Relaxed structures from a DFT study of CH2CCH adsorbed on Mo/N-terminated β-Mo2N(001)

They can include metastable forms and reference structures, such as a clean host or a free molecule. Learned potentials proposed many of the starting structures, and made any amorphous part.

A slab (C3H3Mo72N36), relaxed in rev-vdW-DF2 with the first 72 atoms held:
114
Lattice="12.0037 0 0 -3.0009 9.0027 0 0 0 27.5" pbc="T T F"
Mo 1.511 1.5 6
Mo 7.512 1.5 6
Mo -1.49 4.501 6
Mo 4.511 4.501 6
Mo 1.51 7.502 6
Mo 7.512 7.502 6
N 0.01 0 6.094
N 6.012 0 6.094
N 3.011 3.001 6.094
N 9.013 3.001 6.094
N 0.01 6.002 6.094
N 6.012 6.002 6.094
Mo 4.511 1.5 6.189
Mo 10.513 1.5 6.189
Mo 1.511 4.501 6.189
Mo 7.512 4.501 6.189
Mo -1.49 7.502 6.189
Mo 4.511 7.502 6.189
Mo 3.011 0 7.997
Mo 9.013 0 7.997
Mo 0.01 3.001 7.997
Mo 6.012 3.001 7.997
Mo 3.011 6.002 7.997
Mo 9.013 6.002 7.997
N 1.511 1.5 8.091
N 7.512 1.5 8.091
N -1.49 4.501 8.091
N 4.511 4.501 8.091
N 1.51 7.502 8.091
N 7.512 7.502 8.091
Mo 0.01 0 8.185
Mo 6.012 0 8.185
Mo 3.011 3.001 8.185
Mo 9.013 3.001 8.185
Mo 0.01 6.002 8.185
Mo 6.012 6.002 8.185
Mo 4.511 1.5 9.993
Mo 10.513 1.5 9.993
Mo 1.511 4.501 9.993
Mo 7.512 4.501 9.993
Mo -1.49 7.502 9.993
Mo 4.511 7.502 9.993
N 3.011 0 10.088
N 9.013 0 10.088
N 0.01 3.001 10.088
N 6.012 3.001 10.088
N 3.011 6.002 10.088
N 9.013 6.002 10.088
Mo 1.511 1.5 10.182
Mo 7.512 1.5 10.182
Mo -1.49 4.501 10.182
Mo 4.511 4.501 10.182
Mo 1.51 7.502 10.182
Mo 7.512 7.502 10.182
Mo 0.01 0 11.99
Mo 6.012 0 11.99
Mo 3.011 3.001 11.99
Mo 9.013 3.001 11.99
Mo 0.01 6.002 11.99
Mo 6.012 6.002 11.99
N 4.511 1.5 12.084
N 10.513 1.5 12.084
N 1.511 4.501 12.084
N 7.512 4.501 12.084
N -1.49 7.502 12.084
N 4.511 7.502 12.084
Mo 3.011 0 12.178
Mo 9.013 0 12.178
Mo 0.01 3.001 12.178
Mo 6.012 3.001 12.178
Mo 3.011 6.002 12.178
Mo 9.013 6.002 12.178
N 0.014 0.001 14.052
Mo 1.51 1.517 14.143
N 3.005 3.007 14.076
N 9.014 3.002 14.056
N 0.007 6.011 14.052
N 6.018 5.999 14.056
N 3.017 8.996 14.074
Mo 4.534 1.525 14.197
Mo 7.502 1.489 14.155
Mo -1.5 4.515 14.155
Mo 4.507 4.484 14.158
Mo 7.584 4.567 14.233
Mo -1.567 7.432 14.233
Mo 1.528 7.504 14.151
Mo 7.526 7.489 14.158
Mo 10.514 1.502 14.259
Mo 1.535 4.501 14.275
Mo 4.484 7.501 14.275
Mo -0.002 2.994 15.987
Mo 5.991 2.966 16.003
Mo 9.052 3.007 16.049
Mo 0.005 5.956 16.043
Mo 2.993 5.993 15.996
Mo 6.007 6.034 16.046
Mo 9.004 5.993 15.989
Mo -0.012 8.994 16.02
Mo 6.013 8.989 15.984
Mo 8.96 8.991 16.046
Mo 5.877 0.166 16.115
Mo 3.189 2.889 16.117
N 1.428 1.526 16.254
N 7.597 1.489 16.276
N 4.524 4.567 16.29
N 1.518 7.437 16.27
N -1.505 4.519 16.35
N 7.518 7.481 16.353
C 4.029 1.044 17.557
C 5.022 1.989 17.644
C 3.144 0.164 18.239
H 2.263 0.592 18.728
H 5.342 2.294 18.657
H 0.568 8.294 18.745

A slab (C3H3Mo72N36), relaxed in rev-vdW-DF2 with the first 72 atoms held:
114
Lattice="12.0037 0 0 -3.0009 9.0027 0 0 0 27.5" pbc="T T F"
Mo 1.511 1.5 6
Mo 7.512 1.5 6
Mo -1.49 4.501 6
Mo 4.511 4.501 6
Mo 1.51 7.502 6
Mo 7.512 7.502 6
N 0.01 0 6.094
N 6.012 0 6.094
N 3.011 3.001 6.094
N 9.013 3.001 6.094
N 0.01 6.002 6.094
N 6.012 6.002 6.094
Mo 4.511 1.5 6.189
Mo 10.513 1.5 6.189
Mo 1.511 4.501 6.189
Mo 7.512 4.501 6.189
Mo -1.49 7.502 6.189
Mo 4.511 7.502 6.189
Mo 3.011 0 7.997
Mo 9.013 0 7.997
Mo 0.01 3.001 7.997
Mo 6.012 3.001 7.997
Mo 3.011 6.002 7.997
Mo 9.013 6.002 7.997
N 1.511 1.5 8.091
N 7.512 1.5 8.091
N -1.49 4.501 8.091
N 4.511 4.501 8.091
N 1.51 7.502 8.091
N 7.512 7.502 8.091
Mo 0.01 0 8.185
Mo 6.012 0 8.185
Mo 3.011 3.001 8.185
Mo 9.013 3.001 8.185
Mo 0.01 6.002 8.185
Mo 6.012 6.002 8.185
Mo 4.511 1.5 9.993
Mo 10.513 1.5 9.993
Mo 1.511 4.501 9.993
Mo 7.512 4.501 9.993
Mo -1.49 7.502 9.993
Mo 4.511 7.502 9.993
N 3.011 0 10.088
N 9.013 0 10.088
N 0.01 3.001 10.088
N 6.012 3.001 10.088
N 3.011 6.002 10.088
N 9.013 6.002 10.088
Mo 1.511 1.5 10.182
Mo 7.512 1.5 10.182
Mo -1.49 4.501 10.182
Mo 4.511 4.501 10.182
Mo 1.51 7.502 10.182
Mo 7.512 7.502 10.182
Mo 0.01 0 11.99
Mo 6.012 0 11.99
Mo 3.011 3.001 11.99
Mo 9.013 3.001 11.99
Mo 0.01 6.002 11.99
Mo 6.012 6.002 11.99
N 4.511 1.5 12.084
N 10.513 1.5 12.084
N 1.511 4.501 12.084
N 7.512 4.501 12.084
N -1.49 7.502 12.084
N 4.511 7.502 12.084
Mo 3.011 0 12.178
Mo 9.013 0 12.178
Mo 0.01 3.001 12.178
Mo 6.012 3.001 12.178
Mo 3.011 6.002 12.178
Mo 9.013 6.002 12.178
N 0.007 0.016 14.046
N 6.017 6.006 14.047
N 3.025 2.995 14.056
N 9.002 3.014 14.06
N 0.014 5.987 14.067
Mo 1.519 7.479 14.137
Mo 7.522 7.513 14.122
N 3.006 8.999 14.053
Mo 1.489 1.488 14.173
Mo 7.504 1.513 14.157
Mo 4.578 1.554 14.232
Mo -1.462 4.497 14.17
Mo 4.535 4.487 14.152
Mo -1.486 7.516 14.225
Mo 10.522 1.521 14.252
Mo 1.511 4.48 14.257
Mo 7.477 4.478 14.26
Mo 4.515 7.506 14.259
Mo 6.048 0.016 16.047
Mo 9.011 0.009 15.971
Mo 0.017 3.004 16.013
Mo 2.993 2.983 16.047
Mo 6.013 2.995 15.986
Mo 3.025 5.98 15.977
Mo 5.953 5.981 16.043
Mo 9.018 2.974 16.051
Mo -0.069 6.062 16.098
Mo 9.023 6.051 16.061
Mo -2.934 8.911 16.127
Mo -0.019 8.916 16.052
N 7.415 7.506 16.228
N 1.501 1.503 16.326
N 7.513 1.52 16.348
N -1.491 4.47 16.321
N 4.506 4.451 16.342
N 1.621 7.473 16.262
C -2.168 7.579 17.644
C -0.74 7.632 17.554
C 9.094 6.553 18.301
H -0.092 7.269 18.385
H 8.072 6.75 18.633
H 9.645 5.83 18.92

A slab (C3H3Mo72N36), relaxed in rev-vdW-DF2 with the first 72 atoms held:
114
Lattice="12.0037 0 0 -3.0009 9.0027 0 0 0 27.5" pbc="T T F"
Mo 1.511 1.5 6
Mo 7.512 1.5 6
Mo -1.49 4.501 6
Mo 4.511 4.501 6
Mo 1.51 7.502 6
Mo 7.512 7.502 6
N 0.01 0 6.094
N 6.012 0 6.094
N 3.011 3.001 6.094
N 9.013 3.001 6.094
N 0.01 6.002 6.094
N 6.012 6.002 6.094
Mo 4.511 1.5 6.189
Mo 10.513 1.5 6.189
Mo 1.511 4.501 6.189
Mo 7.512 4.501 6.189
Mo -1.49 7.502 6.189
Mo 4.511 7.502 6.189
Mo 3.011 0 7.997
Mo 9.013 0 7.997
Mo 0.01 3.001 7.997
Mo 6.012 3.001 7.997
Mo 3.011 6.002 7.997
Mo 9.013 6.002 7.997
N 1.511 1.5 8.091
N 7.512 1.5 8.091
N -1.49 4.501 8.091
N 4.511 4.501 8.091
N 1.51 7.502 8.091
N 7.512 7.502 8.091
Mo 0.01 0 8.185
Mo 6.012 0 8.185
Mo 3.011 3.001 8.185
Mo 9.013 3.001 8.185
Mo 0.01 6.002 8.185
Mo 6.012 6.002 8.185
Mo 4.511 1.5 9.993
Mo 10.513 1.5 9.993
Mo 1.511 4.501 9.993
Mo 7.512 4.501 9.993
Mo -1.49 7.502 9.993
Mo 4.511 7.502 9.993
N 3.011 0 10.088
N 9.013 0 10.088
N 0.01 3.001 10.088
N 6.012 3.001 10.088
N 3.011 6.002 10.088
N 9.013 6.002 10.088
Mo 1.511 1.5 10.182
Mo 7.512 1.5 10.182
Mo -1.49 4.501 10.182
Mo 4.511 4.501 10.182
Mo 1.51 7.502 10.182
Mo 7.512 7.502 10.182
Mo 0.01 0 11.99
Mo 6.012 0 11.99
Mo 3.011 3.001 11.99
Mo 9.013 3.001 11.99
Mo 0.01 6.002 11.99
Mo 6.012 6.002 11.99
N 4.511 1.5 12.084
N 10.513 1.5 12.084
N 1.511 4.501 12.084
N 7.512 4.501 12.084
N -1.49 7.502 12.084
N 4.511 7.502 12.084
Mo 3.011 0 12.178
Mo 9.013 0 12.178
Mo 0.01 3.001 12.178
Mo 6.012 3.001 12.178
Mo 3.011 6.002 12.178
Mo 9.013 6.002 12.178
N 3.007 3.002 14.047
N -2.987 8.985 14.024
N 6.012 0.01 14.059
Mo 1.496 1.494 14.091
N 9.004 3.013 14.053
N 0.014 5.999 14.059
N 5.995 6.022 14.064
Mo 7.514 1.52 14.162
Mo 10.533 1.5 14.234
Mo 1.557 4.537 14.245
Mo 4.488 4.516 14.16
Mo 7.515 4.539 14.246
Mo 10.479 4.504 14.165
Mo 1.52 7.491 14.162
Mo 4.464 7.471 14.246
Mo 7.533 7.531 14.2
Mo 4.514 1.5 14.262
Mo -1.504 7.485 14.281
Mo 9.036 0.055 16.048
Mo 3.069 3.032 16.046
Mo 5.999 3.018 15.974
Mo 0.015 5.988 16.049
Mo 3.013 6.003 15.987
Mo 9 5.96 16.013
Mo 0.021 8.985 15.967
Mo -0.03 2.89 16.069
Mo 9.075 2.915 16.111
Mo 6.015 6.001 16.054
Mo 2.987 8.982 16.053
Mo 11.95 0.06 16.154
N 1.613 1.492 16.175
N 7.418 1.518 16.293
N -1.49 4.513 16.324
N 1.512 7.468 16.347
N 7.51 7.485 16.341
N 4.521 4.539 16.358
C 9.941 1.562 17.49
C 11.354 1.623 17.696
H 9.302 0.971 18.216
C 0.072 0.605 18.389
H 1.104 0.784 18.7
H 8.51 8.924 19.037

A slab (C3H3Mo72N36), relaxed in rev-vdW-DF2 with the first 72 atoms held:
114
Lattice="12.0037 0 0 -3.0009 9.0027 0 0 0 27.5" pbc="T T F"
Mo 1.511 1.5 6
Mo 7.512 1.5 6
Mo -1.49 4.501 6
Mo 4.511 4.501 6
Mo 1.51 7.502 6
Mo 7.512 7.502 6
N 0.01 0 6.094
N 6.012 0 6.094
N 3.011 3.001 6.094
N 9.013 3.001 6.094
N 0.01 6.002 6.094
N 6.012 6.002 6.094
Mo 4.511 1.5 6.189
Mo 10.513 1.5 6.189
Mo 1.511 4.501 6.189
Mo 7.512 4.501 6.189
Mo -1.49 7.502 6.189
Mo 4.511 7.502 6.189
Mo 3.011 0 7.997
Mo 9.013 0 7.997
Mo 0.01 3.001 7.997
Mo 6.012 3.001 7.997
Mo 3.011 6.002 7.997
Mo 9.013 6.002 7.997
N 1.511 1.5 8.091
N 7.512 1.5 8.091
N -1.49 4.501 8.091
N 4.511 4.501 8.091
N 1.51 7.502 8.091
N 7.512 7.502 8.091
Mo 0.01 0 8.185
Mo 6.012 0 8.185
Mo 3.011 3.001 8.185
Mo 9.013 3.001 8.185
Mo 0.01 6.002 8.185
Mo 6.012 6.002 8.185
Mo 4.511 1.5 9.993
Mo 10.513 1.5 9.993
Mo 1.511 4.501 9.993
Mo 7.512 4.501 9.993
Mo -1.49 7.502 9.993
Mo 4.511 7.502 9.993
N 3.011 0 10.088
N 9.013 0 10.088
N 0.01 3.001 10.088
N 6.012 3.001 10.088
N 3.011 6.002 10.088
N 9.013 6.002 10.088
Mo 1.511 1.5 10.182
Mo 7.512 1.5 10.182
Mo -1.49 4.501 10.182
Mo 4.511 4.501 10.182
Mo 1.51 7.502 10.182
Mo 7.512 7.502 10.182
Mo 0.01 0 11.99
Mo 6.012 0 11.99
Mo 3.011 3.001 11.99
Mo 9.013 3.001 11.99
Mo 0.01 6.002 11.99
Mo 6.012 6.002 11.99
N 4.511 1.5 12.084
N 10.513 1.5 12.084
N 1.511 4.501 12.084
N 7.512 4.501 12.084
N -1.49 7.502 12.084
N 4.511 7.502 12.084
Mo 3.011 0 12.178
Mo 9.013 0 12.178
Mo 0.01 3.001 12.178
Mo 6.012 3.001 12.178
Mo 3.011 6.002 12.178
Mo 9.013 6.002 12.178
N 9.009 3.002 14.047
N 3.015 8.985 14.024
N 0.01 0.01 14.059
Mo 7.498 1.495 14.092
N 3.002 3.013 14.053
N -0.007 6.021 14.064
N 6.016 5.999 14.06
Mo 1.512 1.52 14.162
Mo 4.532 1.501 14.234
Mo 1.514 4.538 14.247
Mo 4.478 4.504 14.166
Mo 7.559 4.537 14.245
Mo 10.49 4.516 14.16
Mo -1.538 7.471 14.245
Mo 1.531 7.531 14.199
Mo 7.522 7.492 14.161
Mo 10.516 1.5 14.262
Mo 4.498 7.485 14.281
Mo 3.034 0.055 16.048
Mo -0.003 3.018 15.974
Mo 9.071 3.032 16.046
Mo 2.998 5.961 16.013
Mo 6.016 5.988 16.049
Mo 9.014 6.003 15.987
Mo 6.023 8.986 15.967
Mo 3.074 2.916 16.111
Mo 5.971 2.889 16.069
Mo 0.013 6.001 16.054
Mo 8.989 8.982 16.053
Mo 5.948 0.059 16.154
N 7.615 1.492 16.176
N 1.416 1.519 16.291
N 4.512 4.514 16.325
N 1.507 7.485 16.341
N 7.513 7.468 16.346
N -1.481 4.539 16.358
C 3.94 1.557 17.485
C 5.351 1.621 17.696
H 3.297 0.964 18.208
C 6.072 0.601 18.388
H 7.104 0.78 18.699
H 2.506 8.92 19.036
